Relaxed surfaces of Th6Sr6BeF30 (R-3)

Miller indices refer to the conventional cell with roughly a = 14.8 Å, c = 10.0 Å. A slab's termination, or an adsorbate's site, needn't be the most stable one. Unless it was free, the lattice is the bulk crystal's, which may come from another functional.

A (02-21) slab (2 Be, 60 F, 12 Sr and 12 Th atoms), relaxed in r2SCAN+rVV10:
86
Lattice="10.8325 0 0 -0.7056 10.8095 0 0 0 27.3515" pbc="T T F"
F 4.758 4.862 8.041
F 8.859 5.534 8.027
F 7.267 3.452 8.112
F 2.066 3.977 8.07
Th 6.788 5.657 8.851
F 9.756 2.206 8.971
Sr -0.01 4.726 9.105
F 5.314 1.732 9.198
F 0.779 6.864 9.263
F 2.79 1.18 9.423
Th 3.668 3.397 9.52
F 6.291 10.598 9.743
Th 7.61 2.135 9.99
F 5.739 7.487 9.958
F 9.917 9.47 10.33
F 8.329 6.733 10.364
Sr 0.508 0.942 10.477
F 1.376 3.252 10.513
Sr 3.884 10.567 10.693
F 3.139 8.159 10.814
F 2.955 5.253 10.851
Be 6.157 4.358 11.004
F 9.278 3.501 11.123
F 9.024 0.74 11.22
Sr 7.677 9.133 11.21
Sr 0.67 7.94 11.283
F -0.13 5.59 11.538
F 3.639 2.431 11.656
F 1.605 10.364 11.682
F 6.355 1.237 11.815
Th 4.563 6.68 11.93
F 5.245 9.062 12.134
Th 8.415 5.33 12.394
F 9.29 7.626 12.626
F 6.746 7.047 12.734
F 0.886 1.703 12.776
Sr 1.458 4.13 12.84
F 2.225 6.654 13.028
F 4.429 0.479 13.178
Th 5.366 2.831 13.294
F -0.326 9.743 13.284
F 4.079 4.842 13.391
F 7.67 9.675 13.596
F 9.99 4.226 13.756
F 2.748 9.059 13.96
Th 2.167 0.26 14.057
F 7.153 4.158 14.067
F 3.104 2.612 14.173
F 4.602 7.246 14.323
Sr 5.369 9.771 14.512
F 6.647 1.388 14.576
F 0.081 6.854 14.618
F 8.37 6.275 14.726
Th 9.245 8.571 14.958
F 1.583 4.839 15.217
Th 2.265 7.22 15.422
F 1.178 1.854 15.537
F 3.894 0.66 15.695
F 5.222 3.536 15.67
F 6.958 8.31 15.813
F 9.341 2.351 16.131
Sr 9.983 4.768 16.142
Sr 6.158 5.961 16.068
F 8.382 10.399 16.229
Be 0.671 9.543 16.347
F 3.689 5.742 16.537
F 3.873 8.648 16.5
Sr 2.943 3.334 16.658
F 5.452 10.649 16.839
Sr 7.025 2.149 16.875
F 7.743 4.431 17.021
F 9.331 7.168 16.987
Th 10.755 0.956 17.361
F 1.089 6.414 17.393
F 0.537 3.303 17.609
Th 3.16 10.504 17.832
F 4.743 1.911 17.929
F 6.048 7.037 18.088
F 2.219 1.359 18.153
Sr 6.838 9.175 18.246
F 8.61 0.885 18.38
Th 0.04 8.244 18.5
F -0.44 10.449 19.239
F 8.801 8.367 19.325
F 2.07 9.038 19.311
F 4.761 9.924 19.282

A (02-21) slab (2 Be, 60 F, 12 Sr and 12 Th atoms), relaxed in r2SCAN+rVV10 with the first 36 atoms held:
86
Lattice="10.8325 0 0 -0.7056 10.8095 0 0 0 28.3238" pbc="T T F"
F 3.63 2.414 12.126
F -0.014 5.618 12.069
Sr 0.766 7.964 12.086
F 1.602 10.382 12.14
F 6.423 1.23 12.289
Th 4.595 6.632 12.455
F 5.287 9.065 12.704
Th 8.435 5.317 12.902
F 9.189 7.645 13.052
F 0.883 1.649 13.205
Sr 1.465 4.049 13.277
F 6.741 6.951 13.42
F 2.289 6.517 13.536
F 4.436 0.463 13.691
Th 5.37 2.834 13.74
F -0.33 9.722 13.732
F 4.289 4.914 14.117
F 7.682 9.765 14.117
F 9.978 4.136 14.206
F 2.538 8.987 14.207
Th 2.163 0.257 14.584
F 3.097 2.629 14.633
F 7.157 4.179 14.592
F 4.538 7.384 14.787
F 0.087 6.95 14.904
Sr 5.363 9.852 15.047
F 6.65 1.442 15.119
F 8.47 6.256 15.272
Th 9.225 8.583 15.422
F 1.54 4.836 15.62
Th 2.232 7.269 15.869
F 1.11 1.861 16.035
F 3.903 0.677 16.197
F 5.226 3.519 16.183
Sr 6.061 5.937 16.238
F 6.842 8.283 16.255
F 6.243 7.297 7.813
F 5.021 4.599 8.441
F 9.138 5.875 8.537
F 7.801 3.637 8.731
F 2.115 4.325 8.7
Th 6.914 5.834 9.193
F 9.886 2.045 9.411
Sr -0.161 4.342 9.472
F 5.426 1.769 9.608
F 2.903 1.186 9.877
Th 3.775 3.438 10.016
F 6.305 10.593 10.252
Th 7.628 2.127 10.484
F 5.861 7.533 10.621
F 10.049 9.307 10.827
Sr 0.602 0.834 10.926
F 1.372 3.183 10.942
F 8.382 6.686 10.893
Sr 3.927 10.542 11.196
F 3.103 8.111 11.28
F 9.328 3.597 11.44
F 2.938 5.255 11.361
Be 6.141 4.357 11.512
F 9.098 0.73 11.665
Sr 7.692 9.142 11.7
Sr 9.968 4.759 16.624
F 9.268 2.361 16.659
Be 0.686 9.544 16.812
F 8.332 10.304 16.884
F 3.724 5.79 17.043
F 3.89 8.646 16.963
Sr 2.901 3.359 17.128
Sr 6.931 2.258 17.397
F 9.278 7.215 17.431
F 5.455 10.718 17.382
F 7.611 4.593 17.497
F 0.967 6.368 17.703
Th 10.738 0.964 17.839
F 0.523 3.307 18.072
Th 3.052 10.463 18.308
F 4.63 1.905 18.447
F 2.107 1.323 18.715
F 8.479 1.046 18.912
Sr 6.988 9.559 18.852
Th -0.087 8.067 19.131
F 4.713 9.576 19.624
F 9.859 10.264 19.593
F 8.522 8.026 19.786
F 1.807 9.302 19.883
F 0.585 6.604 20.51

A (11-20) slab (2 Be, 60 F, 12 Sr and 12 Th atoms), relaxed in r2SCAN+rVV10 with the first 40 atoms held:
86
Lattice="9.1753 0 0 3.6138 9.2959 0 0 0 30.9785" pbc="T T F"
Be 0 0 12.392
F 4.712 6.228 12.928
Th 2.711 0.746 12.967
F 3.735 2.85 13.018
F 6.257 1.158 13.279
Sr 7.298 6.073 13.462
F 8.145 8.482 13.477
F 6.367 3.792 13.657
F 10.469 7.557 13.972
Th 8.267 2.153 14.058
F 8.981 4.377 14.199
F 1.454 2.076 14.509
Th 3.593 7.504 14.633
F 5.801 8.469 14.667
F 2.796 5.312 14.825
F 3.794 1.226 15.216
Sr 4.509 3.59 15.277
F 5.485 5.949 15.342
F 8.421 0.27 15.554
F 8.145 6.668 15.708
F 6.514 1.982 15.762
Sr 9.176 8.91 15.842
Sr 10.008 5.034 16.348
F 9.056 2.666 16.427
F 11.038 7.276 16.482
F 7.149 4.378 16.635
F 4.524 7.995 16.848
Sr 1.885 1.058 16.912
F 2.601 3.422 16.974
F 7.212 8.632 17.364
F 4.207 5.475 17.523
Th 6.415 6.44 17.556
F 4.941 2.572 17.681
F 6.588 0.271 17.991
Th 7.303 2.495 18.132
F 8.715 6.387 18.217
F 9.203 0.856 18.532
F 11.038 5.462 18.713
Sr 11.885 7.871 18.727
F 9.313 3.49 18.91
F 9.984 5.402 7.885
F 1.514 1.981 8.331
Sr 2.532 4.097 8.67
F 4.342 2.49 8.987
F 6.259 7.154 9.017
Sr 3.433 0.287 9.177
F 4.406 8.99 9.253
F 7.531 3.376 9.352
Sr 8.353 5.711 9.563
F 8.92 8.124 9.678
F 6.913 0.967 10.192
Th 9.113 1.771 10.175
F 10.007 3.923 10.3
F 3.993 4.943 10.336
F 11.418 7.053 10.378
F 2.279 1.734 10.821
Th 4.549 7.181 10.762
Sr 5.552 3.155 11.143
F 6.445 5.489 11.17
F 4.606 0.83 11.338
F 6.569 8.189 11.429
F 9.076 6.436 11.816
Th 10.075 8.533 11.777
F 8.012 3.026 11.875
F 2.666 1.796 19.161
Th 3.669 3.91 19.258
F 5.403 7.699 19.301
Be 6.432 4.624 19.777
F 7.327 1.47 20.334
Th 9.037 5.371 20.347
F 3.56 5.961 20.517
F 10.197 7.424 20.558
Sr 0.994 1.481 20.9
F 1.746 3.879 20.859
F 3.58 8.592 20.884
F 4.217 2.82 21.296
Th 5.466 6.85 21.55
F 7.842 6.798 21.82
F 5.996 9.026 21.847
Th 6.455 2.985 21.965
F 8.571 4.03 22.174
Sr 11.054 8.576 22.496
F 8.397 1.465 22.664
F 5.769 0.953 22.759
F 5.769 4.965 22.988
F 3.797 7.18 23.107

A (10-10) slab (3 Be, 90 F, 18 Sr and 18 Th atoms), relaxed in r2SCAN+rVV10 with the first 65 atoms held:
129
Lattice="9.9736 0 0 0 14.8122 0 0 0 30.4503" pbc="T T F"
F 6.671 0.888 12.086
F 4.132 11.988 12.133
Sr 1.669 11.927 12.323
F 9.09 11.862 12.269
F 2.462 5.826 12.481
Th 8.296 5.74 12.576
F 5.964 5.599 12.716
F 2.64 14.186 12.777
F 6.627 12.537 12.887
Th 4.972 14.237 12.969
F 7.512 7.943 13.084
F 9.111 14.276 13.09
Th 1.677 7.981 13.205
F 0.022 9.681 13.288
F 4.009 8.033 13.397
F 0.685 1.807 13.458
Th 8.327 1.666 13.599
F 4.187 1.581 13.693
Sr 4.98 10.292 13.851
F 7.532 10.356 13.906
F 2.517 10.23 14.041
F 9.09 4.035 14.148
F 9.952 6.518 14.088
Sr 1.669 3.956 14.177
F 4.132 4.09 14.325
F 6.627 3.162 14.424
F 0.685 12.379 14.544
Th 8.327 12.571 14.595
F 4.187 12.695 14.622
F 7.457 6.141 14.941
Sr 4.993 6.336 14.899
F 2.441 6.321 14.982
Be 6.649 0 15.225
F 0.883 8.491 15.468
F 5.841 8.672 15.509
Sr 8.305 8.477 15.551
F 9.111 2.117 15.828
Th 4.972 2.242 15.855
F 2.64 2.434 15.907
F 6.671 11.65 16.026
F 9.166 10.722 16.125
F 4.208 10.777 16.302
Sr 1.656 10.856 16.273
F 0.808 4.582 16.409
F 3.346 8.294 16.362
F 5.766 4.456 16.545
Sr 8.318 4.52 16.599
F 9.111 13.232 16.757
Th 4.972 13.146 16.852
F 2.64 13.005 16.992
F 9.289 6.78 17.053
F 3.303 5.131 17.163
Th 1.647 6.831 17.245
F 4.187 0.537 17.36
F 5.786 6.869 17.366
Th 8.327 0.575 17.481
F 6.671 2.275 17.564
F 0.685 0.626 17.673
F 7.334 9.213 17.734
Th 5.002 9.072 17.875
F 0.863 8.987 17.969
Sr 1.656 2.886 18.127
F 4.208 2.95 18.182
F 9.166 2.824 18.317
F 6.627 13.925 18.364
F 0.217 8.446 7.853
F 0.218 5.271 8.518
Th 8.706 6.953 8.917
F 4.03 9.345 8.932
F 2.618 6.91 9.069
Th 1.839 9.091 9.437
F 7.432 8.759 9.508
F 1.485 2.939 9.595
F 2.612 11.331 9.781
Sr 5.047 11.311 10.028
F 7.534 11.445 10.109
F 4.032 4.648 10.223
Th 1.821 5.026 10.319
F 7.464 5.657 10.299
F 0.217 10.561 10.346
F 5.791 13.569 10.668
F 0.71 13.679 10.753
Sr 8.284 13.764 10.843
Be 0.088 7.463 10.968
F 4.138 1.009 11.249
Sr 1.634 1.084 11.308
F 9.129 1.232 11.296
F 2.633 9.466 11.594
Th 8.316 9.693 11.551
F 5.972 9.811 11.662
F 0.178 4.373 11.872
F 2.576 3.306 11.978
Sr 5.031 3.311 12.005
F 7.541 3.493 12.061
F 3.191 10.498 18.508
Sr 8.31 11.549 18.49
F 5.724 11.303 18.563
F 0.808 11.533 18.593
F 7.29 5.013 18.789
F 0.711 5.279 18.833
Th 4.951 5.112 18.913
F 4.157 13.477 19.131
Sr 1.68 13.769 19.115
F 9.195 13.813 19.209
Be 3.175 7.438 19.515
F 2.578 1.129 19.679
F 7.552 1.243 19.734
Sr 5.02 1.035 19.775
F 9.346 9.857 19.933
F 3 4.316 20.058
F 6.13 8.554 20.055
Th 1.678 9.679 20.091
F 5.741 3.354 20.334
Sr 8.196 3.502 20.416
F 7.387 11.401 20.802
F 2.563 11.757 20.785
F 0.611 3.575 20.88
Sr 5.083 12.12 20.928
Th 1.363 5.796 20.998
F 5.634 5.91 21.006
F 9.084 5.695 21.245
F 0.438 8.041 21.469
Sr 7.884 9.181 21.585
F 5.188 14.326 21.554
Th 4.566 7.824 21.821
F 5.446 9.983 22.144
F 2.799 9.316 22.153
F 2.924 6.333 22.656
F 6.607 7.67 22.866

A (21-31) slab (3 Be, 90 F, 18 Sr and 18 Th atoms), relaxed in r2SCAN+rVV10 with the first 59 atoms held:
129
Lattice="9.1753 0 0 0.833 15.7886 0 0 0 30.1801" pbc="T T F"
F 2.16 0.421 12.246
F 4.368 2.507 12.171
Sr 7.227 3.221 12.224
F 7.256 14.295 12.193
F 5.365 4.964 12.425
F 3.02 7.043 12.351
Th 4.522 0.142 12.609
F 4.568 11.063 12.62
Th 9.1 9.96 13.211
F 9.887 14.827 13.2
F 8.258 5.138 13.394
F 1.426 3.059 13.469
Sr 6.395 6.881 13.596
F 9.254 7.595 13.649
F 2.287 9.681 13.573
F 7.2 11.596 13.626
F 6.532 0.655 13.763
F 4.627 8.598 13.799
Th 3.635 3.895 13.951
F 1.743 5.601 14.054
F 5.545 14.089 14.125
Th 0.903 0.873 14.232
F 0.639 11.858 14.379
F 8.258 2.49 14.514
F 5.934 3.539 14.51
Sr 8.131 13.702 14.524
F 7.347 9.01 14.636
F 4.431 5.921 14.81
Sr 5.342 10.658 14.962
Be 3.614 1.262 15.09
Sr 2.718 7.654 15.218
F 3.629 12.39 15.37
F 0.714 9.302 15.544
F 8.145 0.034 15.667
Sr 9.105 4.61 15.656
F 2.127 14.773 15.67
F 7.421 6.453 15.801
Th 6.324 1.651 15.948
F 2.516 4.223 16.055
F 6.318 12.711 16.126
Th 4.426 14.416 16.229
F 0.696 1.868 16.417
F 3.434 9.714 16.381
F 7.982 10.717 16.531
F 0.861 6.716 16.554
F 5.774 8.631 16.607
Sr 1.665 11.43 16.585
F 6.634 15.253 16.711
F 8.978 13.174 16.786
F 7.348 3.485 16.98
Th 8.136 8.352 16.969
Th 2.706 2.381 17.571
F 3.493 7.248 17.56
F 5.04 11.269 17.829
F 2.696 13.348 17.755
F 5.067 2.102 17.934
F 2.859 0.016 18.01
F 0.805 4.017 17.987
Sr 0.834 15.091 17.956
F 1.448 10.186 7.801
F 8.535 7.822 7.985
Th 1.57 7.969 8.524
F 6.085 6.806 8.826
F 3.225 3.588 9.134
F 7.74 10.577 9.125
F 5.244 13.062 9.074
F 3.66 8.192 9.34
F 0.915 0.421 9.509
Sr 3.593 14.586 9.47
F 1.821 6.01 9.657
Th 0.7 11.419 9.668
F 8.273 13.144 9.673
Th 7.197 8.39 9.887
F 6.549 3.93 10.129
Sr 4.655 5.154 10.065
F 5.448 9.995 10.226
F 1.613 13.484 10.167
F 3.781 0.674 10.33
F 2.944 11.185 10.332
Sr 1.916 2.365 10.589
Be 0.799 8.875 10.743
Sr 9.083 15.288 10.893
F 9.32 4.156 11.015
Sr 6.235 12.297 11.044
F 6.357 0.973 11.249
F 7.734 6.603 11.321
F 5.329 7.591 11.305
Th 3.594 9.249 11.584
F 4.534 13.978 11.588
F 2.707 4.547 11.748
F 8.942 11.809 11.753
Th 0.846 6.103 11.902
F 9.035 1.522 12.028
F 7.14 9.294 12.094
F 0.92 9.017 18.086
F 7.368 1.001 18.152
Th 7.215 12.209 18.278
F 8.294 6.503 18.427
F 5.354 13.765 18.432
F 3.527 4.334 18.592
Th 4.467 9.063 18.596
F 0.87 1.551 18.931
F 2.732 10.721 18.875
F 9.501 11.709 18.859
Sr 1.826 6.015 19.136
F 7.916 14.156 19.165
Sr 8.153 3.024 19.288
Be 7.262 9.436 19.437
Sr 5.312 0.158 19.591
F 5.117 7.127 19.848
F 3.447 1.849 19.85
F 6.448 4.827 20.013
F 2.612 8.317 19.954
Sr 3.405 13.157 20.115
F 1.512 14.382 20.051
Th 0.864 9.921 20.293
F 8.963 5.168 20.507
Th 7.36 6.893 20.512
F 6.24 12.302 20.523
F 6.312 2.103 20.671
Sr 4.468 3.726 20.71
F 4.4 10.12 20.84
F 4.836 14.724 21.046
F 2.817 5.249 21.106
F 9.495 7.735 21.055
F 1.976 11.505 21.354
Th 6.491 10.342 21.656
F 8.701 10.49 22.195
F 6.612 8.126 22.379
